Relaxed structures: I-4 BPO4(100) on P-4m2 InGaSb2(100) [zincblende (110)]

1 cell of BPO4(100) on 1 of InGaSb2(100), with [010] along [010]; the film is strained by +3.2% and −3.9% in the plane and +1.2% along its normal. The learned potential PET-MAD placed the film on the substrate, for up to three pairs of terminations. DFT then relaxed up to 6 Å on each side of the interface, with the rest of the substrate held and the rest of the film rigid, and the same atoms of each slab alone.

The strained slab of I-4 BPO4(100) alone (9 B, 36 O and 9 P atoms), relaxed in r2SCAN+rVV10:
54
Lattice="4.4447 0 0 0 6.3882 0 0 0 33.6" pbc="T T F"
O 1.57 4.217 6.869
O 3.447 5.893 7.416
P 2.148 5.102 7.853
B 4.301 0.147 8.261
O 1.184 6.292 8.363
O 3.759 1.118 9.097
O 2.67 4.503 9.205
O 1.014 2.837 9.594
P 4.339 2.019 10.223
B 2.088 3.645 10.186
O 3.158 2.809 10.775
O 1.477 4.387 11.303
O 0.497 1.214 11.375
O 3.266 6.007 11.817
B 4.331 0.409 12.437
P 2.108 5.207 12.428
O 0.972 6.029 13.053
O 3.711 1.188 13.5
O 2.731 4.381 13.557
O 1.027 2.835 14.004
P 4.333 2.021 14.619
B 2.11 3.604 14.619
O 3.194 2.835 15.234
O 0.509 1.187 15.738
O 1.489 4.382 15.681
O 3.249 6.029 16.185
B 4.332 0.41 16.8
P 2.11 5.215 16.8
O 0.972 6.029 17.415
O 3.711 1.188 17.862
O 2.731 4.381 17.919
O 1.027 2.835 18.366
P 4.333 2.021 18.981
B 2.11 3.604 18.981
O 3.194 2.835 19.596
O 1.489 4.382 20.043
O 0.509 1.187 20.101
O 3.249 6.029 20.548
B 4.334 0.41 21.163
P 2.111 5.209 21.172
O 0.953 6.009 21.784
O 3.724 1.217 22.223
O 2.739 4.39 22.301
O 1.061 2.812 22.828
P 4.325 2.021 23.376
B 2.131 3.646 23.414
O 3.204 2.836 24.005
O 1.555 4.5 24.406
O 0.461 1.119 24.502
B 4.375 0.152 25.345
O 3.052 6.275 25.262
P 2.078 5.089 25.759
O 0.792 5.907 26.196
O 2.652 4.195 26.742

The interface (9 B, 5 Ga, 5 In, 36 O, 9 P and 10 Sb atoms), relaxed in r2SCAN+rVV10:
74
Lattice="4.4447 0 0 0 6.3882 0 0 0 56" pbc="T T F"
Sb 4.442 1.559 6.978
Ga 2.219 2.757 7.838
In 0.003 0.079 9.411
Sb 2.222 4.736 9.571
Sb 0 1.708 11.738
Ga 2.222 3.194 11.738
In 0 0 13.961
Sb 2.222 4.681 13.961
Sb 0 1.708 16.183
Ga 2.222 3.194 16.183
In 0 0 18.405
Sb 2.222 4.681 18.405
Sb 0 1.708 20.628
Ga 2.222 3.194 20.628
In 0.082 6.344 22.803
Sb 2.304 4.641 22.883
Sb 0.124 1.693 24.996
Ga 2.334 3.153 25.137
In 0.26 6.155 26.961
Sb 2.494 4.58 27.367
O 3.852 0.892 28.597
O 1.292 2.446 28.997
B 2.224 3.401 29.52
P 0.025 1.8 29.601
O 3.464 2.898 30.039
O 1.599 4.219 30.542
O 0.549 1.106 30.868
O 3.307 5.84 31.171
P 2.167 4.996 31.749
B 4.373 0.215 31.817
O 0.993 5.755 32.371
O 3.75 0.953 32.907
O 2.769 4.16 32.887
O 1.097 2.601 33.379
P 4.39 1.807 34
B 2.167 3.395 33.987
O 3.257 2.631 34.615
O 0.572 0.983 35.119
O 1.552 4.178 35.062
O 3.312 5.825 35.566
B 4.395 0.206 36.181
P 2.174 5.011 36.181
O 1.035 5.825 36.796
O 3.774 0.984 37.243
O 2.794 4.177 37.3
O 1.09 2.631 37.747
P 4.396 1.816 38.362
B 2.173 3.4 38.362
O 3.257 2.631 38.977
O 1.552 4.178 39.424
O 0.572 0.983 39.481
O 3.312 5.825 39.928
B 4.395 0.206 40.543
P 2.174 5.011 40.544
O 1.035 5.825 41.158
O 3.774 0.984 41.605
O 2.794 4.177 41.663
O 1.09 2.631 42.11
P 4.397 1.81 42.734
B 2.175 3.4 42.725
O 3.239 2.61 43.346
O 1.565 4.207 43.785
O 0.58 0.992 43.863
O 3.347 5.802 44.39
P 2.166 5.011 44.938
B 4.416 0.247 44.976
O 1.044 5.826 45.567
O 3.841 1.102 45.968
O 2.746 4.109 46.065
O 0.893 2.877 46.825
B 2.215 3.142 46.907
P 4.363 1.691 47.321
O 3.077 2.508 47.758
O 0.493 0.797 48.304
